Relaxed point defects in AlGaSb2 (I-42d)

Each is one defect in a periodic cell, named by the atoms that it adds and removes. Nearby atoms may have rearranged, and its site needn't be the most stable one. Unless it was free, the lattice is the bulk crystal's, which may come from another functional.

One Sb vacancy (Al12Ga12Sb23, charge -3), relaxed in r2SCAN:
47
Lattice="3.082 -9.2461 -6.1379 3.082 9.2461 -6.1379 9.2461 -3.082 6.1379" pbc="T T T"
Al 6.143 -3.051 -9.206
Ga 9.058 0.167 -9.165
Sb 4.815 1.665 -7.847
Sb 4.593 -4.552 -7.625
Sb 7.668 -1.514 -7.607
Al 3.163 3.014 -6.219
Al 9.236 -3.047 -6.087
Al 15.328 -2.986 -6.061
Ga 6.037 0.046 -6.144
Ga 6.006 -6.14 -5.971
Al 4.645 -7.781 -4.679
Sb 7.658 -4.557 -4.561
Sb 13.782 -4.594 -4.569
Sb 10.817 -1.493 -4.577
Sb 7.667 1.567 -4.616
Sb 4.617 4.646 -4.626
Sb 4.601 -1.531 -4.538
Al 9.227 0.043 -3.062
Ga 6.127 3.091 -3.061
Al 9.175 -6.128 -3.022
Al 3.044 0.024 -3.012
Ga 6.091 -3.101 -2.942
Ga 12.341 -3 -2.948
Sb 4.453 -4.751 -1.691
Sb 10.702 -10.721 -1.519
Sb 7.646 -7.688 -1.471
Sb 10.735 -4.566 -1.498
Sb 1.483 -1.518 -1.467
Sb 7.665 -1.489 -1.496
Sb 4.544 1.639 -1.461
Sb 10.817 1.567 -1.529
Sb 7.683 4.631 -1.512
Ga 3.135 -3.105 -0.064
Al 6.088 -6.038 -0.03
Ga 9.205 -3.036 0.047
Al 6.082 0.038 0.042
Ga 9.236 3.076 0.017
Ga 9.276 -9.093 0.074
Al 12.219 -6.151 0.08
Sb 7.69 -4.602 1.585
Sb 4.485 -1.471 1.581
Sb 10.778 -1.485 1.551
Sb 7.669 1.569 1.574
Sb 10.962 -7.858 1.685
Ga 9.336 -6.196 3.021
Al 6.106 -3.023 3.063
Ga 9.231 0.043 3.12

One Sb vacancy (Al12Ga12Sb23, charge +1), relaxed in r2SCAN:
47
Lattice="3.082 -9.2461 -6.1379 3.082 9.2461 -6.1379 9.2461 -3.082 6.1379" pbc="T T T"
Al 6.147 -3.076 -9.272
Ga 9.454 -0.29 -9.002
Sb 4.559 -4.608 -7.726
Sb 4.624 1.509 -7.739
Sb 7.627 -1.557 -7.638
Ga 6.433 -5.88 -6.44
Al 9.177 3.111 -6.174
Al 9.269 -3.073 -6.136
Ga 6.095 0.027 -6.122
Al 3.182 -8.77 -5.652
Sb 7.696 -4.589 -4.556
Sb 13.885 -4.537 -4.608
Sb 4.585 -1.544 -4.591
Sb 10.808 -1.544 -4.586
Sb 7.685 1.527 -4.62
Sb 4.628 4.607 -4.628
Al 3.121 -6.605 -3.494
Al 9.259 -6.196 -3.099
Al 3.008 -0.018 -3.064
Al 9.228 -0.013 -3.079
Ga 6.187 3.098 -3.11
Ga 6.073 -3.103 -3.05
Ga 12.292 -3.135 -3.037
Al 9.305 6.16 -3.005
Ga 12.357 3.164 -2.948
Sb 4.502 -4.797 -1.738
Sb 7.681 -7.687 -1.55
Sb 4.649 1.511 -1.591
Sb 10.832 -10.736 -1.453
Sb 10.735 -4.637 -1.523
Sb 7.665 -1.575 -1.548
Sb 10.78 1.553 -1.541
Sb 7.701 4.613 -1.534
Sb 1.483 -1.358 -1.319
Ga 3.043 -3.151 -0.112
Ga 9.234 -9.209 0.016
Al 12.283 -6.17 0.017
Ga 9.212 -3.089 -0.013
Al 6.196 0.019 0.002
Al 12.339 -0.008 -0.049
Ga 9.294 3.124 -0.019
Sb 7.718 -4.64 1.532
Sb 4.64 -1.618 1.455
Sb 10.772 -1.552 1.489
Sb 7.758 1.562 1.518
Sb 10.793 -7.727 1.584
Ga 9.234 -0.047 3.032

One Sb vacancy (Al12Ga12Sb23, charge -1), relaxed in r2SCAN:
47
Lattice="3.082 -9.2461 -6.1379 3.082 9.2461 -6.1379 9.2461 -3.082 6.1379" pbc="T T T"
Al 6.177 -3.021 -9.211
Ga 8.76 0.43 -9.234
Al 6.459 2.746 -9.177
Sb 4.608 -4.647 -7.753
Sb 7.722 -1.524 -7.641
Sb 4.653 1.494 -7.638
Ga 5.608 -6.699 -6.246
Al 3.6 -8.71 -6.096
Al 9.125 -3.218 -6.1
Ga 6.144 -0.08 -6.095
Ga 12.306 -0.044 -6.106
Al 3.126 3.105 -6.13
Sb 7.428 -4.906 -4.721
Sb 14.116 -4.368 -4.675
Sb 4.602 -1.634 -4.618
Sb 10.748 -1.632 -4.581
Sb 7.695 1.52 -4.594
Sb 4.664 4.662 -4.591
Al 9.171 -6.187 -3.119
Ga 6.165 -3.192 -3.113
Ga 12.38 -3.118 -3.07
Al 3.106 -0.033 -3.138
Al 9.241 -0.02 -3.051
Ga 6.169 3.08 -3.065
Sb 10.772 -4.657 -1.576
Sb 7.67 -1.601 -1.553
Sb 4.591 1.532 -1.589
Sb 10.855 -10.71 -1.529
Sb 7.68 -7.744 -1.525
Sb 4.643 -4.652 -1.501
Sb 1.6 -1.484 -1.484
Sb 10.82 1.563 -1.531
Sb 7.718 4.65 -1.547
Al 12.294 -6.26 -0.041
Al 6.222 -6.159 0.045
Ga 9.264 -3.09 -0.032
Ga 3.14 -3.026 0.037
Al 6.138 0.016 -0.036
Ga 9.388 3.241 -0.016
Sb 7.74 1.643 1.427
Sb 10.776 -1.529 1.506
Sb 10.914 -7.888 1.601
Sb 7.753 -4.592 1.586
Sb 4.473 -1.317 1.62
Ga 9.196 0.079 2.977
Ga 9.34 -6.171 3.119
Al 6.144 -2.965 3.09

One Sb vacancy (Al12Ga12Sb23, charge -2, atomic moments summing to 0.5 μB), loosely relaxed in r2SCAN:
47
Lattice="3.082 -9.2461 -6.1379 3.082 9.2461 -6.1379 9.2461 -3.082 6.1379" pbc="T T T"
Al 6.146 -3.056 -9.206
Ga 9.124 0.107 -9.164
Sb 4.785 1.662 -7.88
Sb 4.606 -4.571 -7.627
Sb 7.676 -1.516 -7.622
Ga 6.065 0.055 -6.165
Al 3.15 3.031 -6.231
Al 9.243 -3.051 -6.086
Ga 6.025 -6.134 -5.959
Al 3.039 -3.066 -6.049
Al 15.33 -2.995 -6.023
Al 4.67 -7.775 -4.649
Sb 7.678 -4.559 -4.561
Sb 13.777 -4.612 -4.566
Sb 10.801 -1.512 -4.557
Sb 7.643 1.578 -4.614
Sb 4.604 4.639 -4.624
Sb 4.605 -1.481 -4.546
Al 9.211 0.043 -3.068
Ga 6.113 3.103 -3.053
Al 9.184 6.215 -3.057
Al 9.201 -6.134 -3.019
Ga 6.122 -3.07 -2.98
Al 3.042 0.048 -3.006
Ga 12.334 -3.046 -2.941
Sb 4.467 -4.716 -1.745
Sb 10.737 -10.736 -1.525
Sb 7.672 -7.696 -1.474
Sb 10.734 -4.584 -1.463
Sb 1.481 -1.491 -1.462
Sb 7.661 -1.487 -1.494
Sb 10.775 1.571 -1.519
Sb 7.674 4.631 -1.51
Sb 4.542 1.645 -1.449
Ga 3.103 -3.119 -0.076
Al 6.073 -6.07 -0.048
Ga 9.206 -3.029 0.049
Al 6.088 0.045 0.038
Ga 9.212 3.081 0.028
Ga 9.284 -9.168 0.092
Sb 7.664 -4.588 1.549
Sb 4.507 -1.506 1.542
Sb 10.785 -1.487 1.538
Sb 7.671 1.559 1.579
Sb 10.882 -7.771 1.689
Ga 9.264 -6.141 3.084
Ga 9.247 0.039 3.11

One Ga vacancy (Al12Ga11Sb24, charge -3), relaxed in r2SCAN:
47
Lattice="3.082 -9.2461 -6.1379 3.082 9.2461 -6.1379 9.2461 -3.082 6.1379" pbc="T T T"
Al 6.169 -0.006 -12.247
Al 6.271 -3.027 -9.143
Ga 9.193 -0.113 -9.139
Al 6.064 3.024 -9.131
Sb 4.636 -4.598 -7.654
Sb 7.56 -1.382 -7.499
Sb 4.751 1.385 -7.504
Al 9.184 -3.043 -6.237
Al 3.144 3.054 -6.234
Ga 6.161 -6.187 -6.131
Al 3.126 -3.02 -6.056
Ga 12.298 0.001 -6.126
Al 9.188 3.012 -6.055
Ga 6.167 6.131 -6.138
Sb 4.793 -1.401 -4.771
Sb 7.524 1.373 -4.791
Sb 7.685 -4.604 -4.607
Sb 10.749 -1.557 -4.616
Sb 4.627 4.601 -4.59
Sb 4.63 -7.711 -4.549
Sb 13.86 -4.612 -4.542
Al 3.142 -0.089 -3.153
Al 9.182 0.086 -3.166
Ga 6.266 3.016 -3.155
Al 9.235 -6.151 -3.064
Ga 6.048 -3.05 -3.13
Ga 12.324 3.075 -3.065
Ga 12.37 -2.955 -3.018
Sb 7.706 -1.561 -1.596
Sb 4.62 1.553 -1.579
Sb 10.793 -10.769 -1.527
Sb 7.678 -7.72 -1.539
Sb 4.627 -4.653 -1.529
Sb 10.818 -4.6 -1.544
Sb 1.549 -1.543 -1.533
Sb 10.767 1.543 -1.537
Sb 7.701 4.605 -1.534
Ga 9.26 -3.058 -0.028
Al 6.175 -0.005 -0.046
Ga 9.276 3.111 0.006
Sb 10.781 -7.708 1.532
Sb 7.728 -4.623 1.512
Sb 4.624 -1.534 1.519
Sb 10.813 -1.528 1.52
Sb 7.721 1.544 1.531
Al 6.171 -3.091 3.059
Ga 9.284 0.009 3.073

One Ga vacancy (Al12Ga11Sb24, charge -2, atomic moments summing to 0.5 μB), relaxed in r2SCAN:
47
Lattice="3.082 -9.2461 -6.1379 3.082 9.2461 -6.1379 9.2461 -3.082 6.1379" pbc="T T T"
Al 6.17 -0.004 -12.257
Al 6.231 -3.04 -9.156
Ga 9.206 -0.082 -9.159
Al 6.12 3.04 -9.155
Sb 4.624 -4.604 -7.654
Sb 7.562 -1.379 -7.554
Sb 4.733 1.41 -7.572
Al 9.178 -3.029 -6.183
Al 3.142 3.045 -6.161
Ga 6.173 -6.179 -6.15
Ga 12.302 0 -6.127
Ga 6.167 6.132 -6.138
Al 3.128 -3.03 -6.041
Al 9.198 3.021 -6.047
Sb 4.796 -1.387 -4.796
Sb 7.525 1.384 -4.801
Sb 4.646 -7.707 -4.58
Sb 7.673 -4.604 -4.603
Sb 13.856 -4.624 -4.572
Sb 10.757 -1.536 -4.598
Sb 4.649 4.605 -4.573
Al 9.235 -6.155 -3.063
Ga 6.051 -3.034 -3.132
Al 3.148 -0.101 -3.147
Al 9.172 0.091 -3.147
Ga 6.27 3.012 -3.135
Ga 12.329 3.075 -3.054
Ga 12.358 -3.014 -3.03
Sb 7.702 -1.559 -1.593
Sb 4.623 1.547 -1.585
Sb 10.792 -10.768 -1.527
Sb 7.679 -7.713 -1.535
Sb 4.644 -4.638 -1.528
Sb 10.807 -4.614 -1.532
Sb 1.554 -1.546 -1.531
Sb 10.783 1.529 -1.536
Sb 7.688 4.618 -1.53
Ga 9.255 -3.06 -0.024
Al 6.167 -0.006 -0.04
Ga 9.258 3.095 0.008
Sb 10.77 -7.714 1.538
Sb 7.733 -4.621 1.518
Sb 4.621 -1.543 1.521
Sb 10.803 -1.546 1.538
Sb 7.715 1.538 1.532
Al 6.171 -3.089 3.066
Ga 9.274 0.009 3.077

One Al vacancy (Al11Ga12Sb24, charge -3), relaxed in r2SCAN:
47
Lattice="3.082 -9.2461 -6.1379 3.082 9.2461 -6.1379 9.2461 -3.082 6.1379" pbc="T T T"
Al 6.076 -3.041 -9.276
Sb 4.626 -4.658 -7.69
Sb 7.708 -1.539 -7.719
Sb 4.63 1.531 -7.704
Al 9.26 -3.07 -6.158
Ga 6.17 -0.014 -6.166
Ga 6.078 -6.222 -6.055
Al 3.085 3.066 -6.136
Sb 4.459 -7.893 -4.794
Sb 14.035 -4.459 -4.779
Sb 7.693 -4.621 -4.623
Sb 4.623 -1.535 -4.598
Sb 10.837 -1.545 -4.607
Sb 7.693 1.541 -4.599
Sb 4.637 4.642 -4.611
Ga 6.098 -9.157 -3.153
Al 3.17 -6.235 -3.16
Al 9.238 -6.167 -3.067
Ga 12.407 -3.179 -3.137
Ga 6.162 -3.093 -3.068
Al 9.277 -0.001 -3.069
Ga 6.15 3.092 -3.053
Al 3.011 -0.087 -2.997
Sb 7.692 -7.73 -1.534
Sb 4.617 -4.636 -1.538
Sb 10.793 -4.605 -1.531
Sb 7.707 -1.548 -1.522
Sb 4.583 1.556 -1.528
Sb 10.803 1.579 -1.525
Sb 7.743 4.615 -1.534
Sb 10.946 -10.933 -1.362
Sb 1.385 -1.408 -1.345
Ga 9.309 -9.302 -0.099
Ga 3.041 -3.031 -0.091
Al 6.19 -6.15 0.007
Al 12.329 -6.198 -0.005
Ga 9.247 -3.096 0.03
Al 6.134 0.005 0.012
Ga 9.319 3.142 0.088
Sb 10.77 -7.738 1.535
Sb 4.584 -1.554 1.542
Sb 7.718 1.547 1.527
Sb 7.72 -4.626 1.598
Sb 10.769 -1.539 1.577
Ga 9.37 -6.116 3.133
Al 6.219 -2.978 3.124
Ga 9.137 -0.055 3.136

One interstitial Sb atom (Al12Ga12Sb25, charge +1), loosely relaxed in r2SCAN:
49
Lattice="3.082 -9.2461 -6.1379 3.082 9.2461 -6.1379 9.2461 -3.082 6.1379" pbc="T T T"
Sb 7.038 0.542 -9.801
Al 6.306 -2.956 -9.281
Ga 9.445 -0.22 -9.068
Al 6.02 3.144 -9.105
Sb 4.728 -4.462 -7.819
Sb 7.81 -1.656 -7.48
Sb 4.576 1.534 -7.517
Ga 6.375 -6.031 -6.35
Al 3.135 -3.067 -6.166
Ga 6.221 -0.018 -6.09
Ga 12.348 -0.006 -6.082
Al 9.342 -3.194 -5.992
Al 3.044 3.125 -6.045
Sb 3.981 -6.749 -5.592
Sb 13.842 -4.602 -4.614
Sb 4.661 -1.543 -4.592
Sb 7.745 1.544 -4.591
Sb 4.696 4.644 -4.611
Sb 7.717 -4.682 -4.526
Sb 10.851 -1.541 -4.542
Ga 6.179 -3.086 -3.074
Al 3.112 0.014 -3.094
Al 9.28 0.002 -3.053
Ga 6.233 3.105 -3.094
Al 9.283 -6.213 -3.032
Ga 12.352 -3.058 -3.001
Sb 10.738 -10.704 -1.625
Sb 4.663 -4.642 -1.556
Sb 1.592 -1.55 -1.567
Sb 4.717 1.533 -1.598
Sb 7.749 -7.748 -1.497
Sb 10.8 -4.616 -1.519
Sb 7.738 -1.572 -1.544
Sb 10.82 1.562 -1.521
Sb 7.743 4.62 -1.534
Ga 3.117 -3.111 -0.055
Al 6.194 -6.188 -0.01
Ga 9.267 -3.083 0
Al 6.23 0.006 -0.026
Ga 9.259 3.066 -0.042
Sb 10.747 -7.621 1.548
Sb 7.726 -4.615 1.52
Sb 4.661 -1.567 1.456
Sb 7.743 1.559 1.52
Sb 10.76 -1.542 1.567
Al 6.154 -3.099 3.006
Ga 9.216 -6.112 3.08
Ga 9.294 0.072 3.05
Al 9.16 -3.151 5.958

One interstitial Sb atom (Al12Ga12Sb25, charge -1), relaxed in r2SCAN:
49
Lattice="3.082 -9.2461 -6.1379 3.082 9.2461 -6.1379 9.2461 -3.082 6.1379" pbc="T T T"
Sb 7.233 0.499 -9.774
Al 6.267 -2.824 -9.375
Al 6.208 3.01 -9.225
Ga 9.537 -0.228 -8.968
Sb 4.747 -4.422 -7.882
Sb 4.576 1.582 -7.596
Sb 7.793 -1.679 -7.471
Ga 6.454 -5.928 -6.383
Ga 6.179 0.001 -6.15
Al 3.147 -3.137 -6.131
Al 9.363 -3.173 -5.982
Ga 12.417 0.001 -6.041
Sb 4.155 -6.705 -5.611
Sb 13.768 -4.565 -4.737
Sb 4.661 -1.542 -4.596
Sb 7.714 1.547 -4.629
Sb 4.623 4.658 -4.644
Sb 7.783 -4.664 -4.501
Sb 10.853 -1.521 -4.531
Ga 6.187 -3.088 -3.079
Al 3.085 -0.012 -3.074
Al 9.249 0.013 -3.064
Ga 6.178 3.105 -3.146
Ga 12.264 3.123 -3.063
Al 9.304 -6.23 -3.004
Ga 12.358 -3.084 -3.021
Sb 10.695 -10.777 -1.596
Sb 4.654 -4.648 -1.582
Sb 4.711 1.53 -1.604
Sb 7.684 4.601 -1.561
Sb 10.828 -4.636 -1.489
Sb 7.736 -1.577 -1.534
Sb 1.524 -1.525 -1.538
Sb 10.746 1.578 -1.508
Sb 7.809 -7.748 -1.421
Ga 3.067 -3.119 -0.092
Al 12.345 -12.239 -0.045
Al 6.182 -6.175 -0.023
Ga 9.262 -3.108 0.019
Al 6.187 -0.028 -0.017
Al 12.241 0.013 0.047
Ga 9.164 3.066 -0.004
Sb 7.68 -4.61 1.537
Sb 4.618 -1.604 1.45
Sb 7.701 1.505 1.534
Sb 10.783 -7.654 1.645
Sb 10.741 -1.548 1.589
Al 6.107 -3.082 3.011
Ga 9.255 0.031 3.121

One interstitial Sb atom (Al12Ga12Sb25, charge -3), loosely relaxed in r2SCAN:
49
Lattice="3.082 -9.2461 -6.1379 3.082 9.2461 -6.1379 9.2461 -3.082 6.1379" pbc="T T T"
Al 6.132 -3.189 -9.2
Ga 9.199 -0.084 -9.208
Sb 4.722 -4.817 -7.662
Sb 7.719 -1.671 -7.659
Sb 4.663 1.471 -7.739
Al 3.196 -3.169 -6.29
Al 9.238 -3.323 -6.164
Ga 6.207 -0.062 -6.193
Al 3.135 3.011 -6.189
Ga 6.127 6.102 -6.091
Sb 7.998 -5.739 -5.713
Ga 5.506 -4.997 -4.912
Sb 10.888 -1.585 -4.766
Sb 4.718 -7.792 -4.704
Sb 13.908 -4.712 -4.667
Sb 4.572 -1.543 -4.707
Sb 7.792 1.465 -4.701
Sb 4.643 4.533 -4.578
Sb 8.25 -3.622 -3.621
Al 3.151 -6.273 -3.186
Al 9.217 -6.105 -3.245
Ga 12.378 -3.134 -3.17
Al 3.055 -0.088 -3.169
Al 9.269 -0.147 -3.146
Ga 6.242 2.92 -3.12
Ga 5.896 -2.897 -2.9
Sb 7.748 -7.723 -1.662
Sb 4.599 1.435 -1.668
Sb 7.819 4.55 -1.667
Sb 10.847 -10.821 -1.622
Sb 10.887 -4.68 -1.61
Sb 1.547 -1.636 -1.581
Sb 10.828 1.451 -1.625
Sb 4.541 -4.669 -1.506
Sb 7.65 -1.411 -1.393
Ga 9.329 -3.091 -0.154
Ga 9.324 -9.24 -0.103
Al 6.232 -6.197 -0.094
Ga 9.295 2.996 -0.09
Al 0.027 -0.051 -0.04
Al 6.113 0.126 0.063
Sb 10.868 -7.733 1.44
Sb 7.821 -4.659 1.415
Sb 4.62 -1.575 1.522
Sb 10.808 -1.596 1.478
Sb 7.8 1.535 1.572
Al 6.26 -3.142 2.947
Ga 9.292 -6.253 2.978
Ga 9.333 -0.042 2.995

One interstitial Sb atom (Al12Ga12Sb25, charge -2, atomic moments summing to 0.5 μB), loosely relaxed in r2SCAN:
49
Lattice="3.082 -9.2461 -6.1379 3.082 9.2461 -6.1379 9.2461 -3.082 6.1379" pbc="T T T"
Al 6.185 2.957 -9.29
Al 6.142 -3.182 -9.217
Ga 9.208 -0.073 -9.202
Sb 4.716 -4.786 -7.669
Sb 7.723 -1.671 -7.668
Sb 4.639 1.446 -7.72
Al 9.264 -3.334 -6.212
Al 3.198 -3.162 -6.242
Ga 6.204 -0.073 -6.189
Al 3.129 3.016 -6.192
Ga 6.131 6.13 -6.11
Sb 7.963 -5.85 -5.662
Ga 5.464 -5.076 -4.971
Sb 10.885 -1.597 -4.775
Sb 4.669 -7.8 -4.666
Sb 13.903 -4.706 -4.665
Sb 7.809 1.454 -4.722
Sb 4.589 -1.521 -4.649
Sb 4.649 4.55 -4.607
Sb 8.258 -3.637 -3.686
Al 9.247 -6.133 -3.205
Ga 12.361 -3.145 -3.166
Al 9.279 -0.145 -3.151
Ga 6.286 2.964 -3.198
Al 3.039 -0.042 -3.133
Ga 5.898 -2.968 -2.918
Sb 7.746 -7.725 -1.651
Sb 4.7 1.467 -1.721
Sb 7.829 4.541 -1.687
Sb 10.84 -10.805 -1.615
Sb 10.871 -4.669 -1.57
Sb 1.54 -1.614 -1.577
Sb 10.836 1.457 -1.633
Sb 4.525 -4.687 -1.501
Sb 7.656 -1.443 -1.418
Ga 9.319 -9.239 -0.098
Al 6.234 -6.193 -0.095
Ga 9.312 -3.088 -0.113
Ga 9.315 3.002 -0.097
Al 6.149 0.133 0.063
Sb 7.797 -4.651 1.433
Sb 10.854 -7.741 1.456
Sb 10.797 -1.574 1.485
Sb 4.617 -1.548 1.509
Sb 7.832 1.552 1.571
Al 6.248 -3.106 2.947
Ga 9.292 -6.237 2.978
Ga 9.333 -0.034 3.021
Al 9.254 -3.125 6.096

One interstitial Al atom (Al13Ga12Sb24, charge +3), loosely relaxed in r2SCAN:
49
Lattice="3.082 -9.2461 -6.1379 3.082 9.2461 -6.1379 9.2461 -3.082 6.1379" pbc="T T T"
Ga 9.24 -0.008 -9.183
Al 6.164 3.06 -9.214
Al 6.133 -3.08 -9.114
Sb 7.719 -1.53 -7.652
Sb 4.599 -4.674 -7.65
Sb 4.66 1.509 -7.649
Al 3.088 -9.207 -6.119
Ga 6.143 -6.15 -6.098
Al 3.088 -3.101 -6.132
Al 9.214 -3.109 -6.114
Ga 6.143 -0.061 -6.113
Al 9.262 3.055 -6.147
Sb 4.651 -7.721 -4.573
Sb 7.674 -4.63 -4.579
Sb 4.623 -1.582 -4.578
Sb 10.774 -1.524 -4.623
Sb 7.655 1.548 -4.631
Sb 4.623 4.627 -4.598
Sb 13.788 -4.588 -4.526
Al 3.137 0.079 -3.156
Al 9.214 -6.175 -3.069
Ga 6.161 -3.099 -3.054
Al 9.117 -0.081 -3.139
Ga 12.167 -2.955 -2.921
Ga 6.237 2.963 -2.933
Sb 1.588 -1.56 -1.557
Sb 10.77 1.496 -1.582
Sb 10.768 -10.8 -1.52
Sb 7.706 -7.744 -1.528
Sb 4.643 -4.657 -1.549
Sb 10.762 -4.661 -1.508
Sb 7.683 -1.586 -1.502
Sb 4.576 1.545 -1.474
Sb 7.708 4.633 -1.524
Ga 9.245 -9.253 -0.008
Ga 3.191 -3.1 -0.007
Ga 9.248 -3.107 -0.005
Al 12.318 -0.079 0.004
Al 6.164 -0.021 0.011
Ga 9.165 3.027 0.021
Al 12.246 3.125 0.018
Sb 10.792 -7.747 1.519
Sb 7.699 -4.625 1.527
Sb 10.723 -1.543 1.543
Sb 4.605 -1.532 1.575
Sb 7.69 1.499 1.585
Ga 9.263 -6.177 2.966
Al 6.172 -3.089 3.057
Ga 9.228 -0.023 3.104

Sb in place of one Al atom (Al31Ga32Sb65, charge +2), relaxed in r2SCAN:
128
Lattice="0 -12.3282 -12.2759 -12.3282 0 -12.2759 12.3282 0 -12.2759" pbc="T T T"
Sb -1.545 -10.798 -32.195
Ga 0.001 -12.327 -30.665
Al 3.078 -9.25 -30.677
Sb -4.636 -10.791 -29.151
Sb 1.529 -10.788 -29.145
Sb -1.521 -7.707 -29.149
Al -3.078 -12.322 -27.613
Ga 0.001 -9.25 -27.614
Ga 6.145 -9.252 -27.624
Al 3.08 -6.174 -27.617
Sb -7.68 -10.771 -26.089
Sb -1.535 -10.774 -26.084
Sb 4.616 -10.772 -26.087
Sb -4.619 -7.723 -26.083
Sb 1.543 -7.724 -26.088
Sb -1.535 -4.63 -26.086
Al -6.141 -12.325 -24.552
Ga -3.075 -9.25 -24.554
Ga 3.077 -9.25 -24.552
Ga 9.195 -9.194 -24.495
Al 0.004 -6.183 -24.548
Al 6.167 -6.166 -24.533
Ga 3.142 -3.137 -24.496
Sb -4.603 -10.783 -23.018
Sb 1.555 -10.788 -23.022
Sb 7.689 -10.783 -23.017
Sb -7.709 -7.694 -23.004
Sb -1.552 -7.714 -23.019
Sb 4.605 -7.711 -23.022
Sb -4.612 -4.632 -23.004
Sb 1.562 -4.647 -23.015
Sb -10.67 -10.693 -22.913
Sb -1.651 -1.631 -22.917
Al -6.153 -9.247 -21.483
Al 0.006 -9.249 -21.485
Al 6.151 -9.233 -21.467
Ga -3.076 -6.18 -21.485
Ga 3.098 -6.174 -21.47
Ga 9.232 -6.153 -21.47
Al 6.178 -3.095 -21.467
Ga 9.201 -12.27 -21.438
Al 12.272 -9.206 -21.438
Al 0.06 -3.118 -21.44
Ga 3.133 -0.057 -21.435
Sb -1.543 -10.8 -19.96
Sb 4.614 -10.805 -19.955
Sb -10.771 -7.688 -19.95
Sb 1.542 -7.693 -19.954
Sb -1.551 -4.638 -19.95
Sb -7.696 -10.789 -19.939
Sb -4.621 -7.69 -19.947
Sb 7.704 -7.689 -19.946
Sb -7.701 -4.638 -19.948
Sb 4.624 -4.638 -19.946
Sb -4.626 -1.539 -19.941
Sb 1.548 -1.528 -19.918
Ga 6.164 -12.311 -18.417
Al -3.077 -9.251 -18.421
Al 3.092 -9.235 -18.42
Al 9.234 -9.233 -18.396
Ga -6.162 -6.165 -18.416
Ga 0.016 -6.158 -18.42
Ga 6.164 -6.164 -18.414
Ga 12.315 -6.171 -18.42
Al -3.073 -3.079 -18.403
Al 3.095 -3.095 -18.395
Al 9.237 -3.094 -18.421
Ga 6.169 -0.016 -18.414
Sb -4.644 -10.777 -16.886
Sb 1.526 -10.792 -16.905
Sb -7.691 -7.701 -16.885
Sb -1.538 -7.689 -16.896
Sb 4.638 -7.7 -16.882
Sb -10.786 -4.64 -16.898
Sb -4.633 -4.628 -16.887
Sb 1.523 -4.622 -16.872
Sb 7.691 -4.629 -16.882
Sb -7.677 -1.554 -16.89
Sb -1.527 -1.539 -16.87
Sb 4.639 -1.537 -16.874
Al 3.128 -12.279 -15.387
Ga 0.049 -9.2 -15.395
Ga 6.174 -9.231 -15.357
Ga 6.155 -3.098 -15.357
Ga 12.282 -3.131 -15.396
Al 9.207 -0.053 -15.384
Al -3.077 -6.154 -15.342
Al 3.092 -6.156 -15.349
Al 9.237 -6.173 -15.35
Ga -6.14 -3.077 -15.349
Ga 0.001 -3.077 -15.339
Al 3.079 -0.006 -15.337
Sb -1.651 -10.657 -13.91
Sb -10.668 -1.677 -13.915
Sb -4.637 -7.712 -13.833
Sb 1.538 -7.7 -13.808
Sb -7.683 -4.62 -13.833
Sb -1.54 -4.605 -13.812
Sb 4.621 -4.606 -13.807
Sb -4.613 -1.556 -13.811
Sb 1.537 -1.555 -13.808
Sb 7.682 -1.559 -13.812
Ga 3.131 -9.201 -12.322
Al 6.167 -6.162 -12.284
Al -0.001 -6.145 -12.273
Ga -3.075 -3.079 -12.276
Ga 3.077 -3.078 -12.279
Ga 9.204 -3.126 -12.324
Al 0.001 -0.001 -12.274
Al 6.144 -0.003 -12.277
Sb -1.558 -7.679 -10.738
Sb -4.603 -4.618 -10.746
Sb 1.556 -4.615 -10.743
Sb -7.686 -1.544 -10.741
Sb -1.553 -1.541 -10.747
Sb 4.606 -1.546 -10.743
Ga 3.082 -6.147 -9.211
Al -0.004 -3.08 -9.211
Al 6.158 -3.08 -9.208
Ga -3.077 -0.001 -9.219
Ga 3.08 0.001 -9.22
Sb -1.539 -4.635 -7.678
Sb -4.613 -1.524 -7.679
Sb 1.548 -1.531 -7.686
Ga 0.004 -0.002 -6.171
Al 3.083 -3.079 -6.147
Sb -1.522 -1.539 -4.63
Sb 0.009 -0.002 -0.018
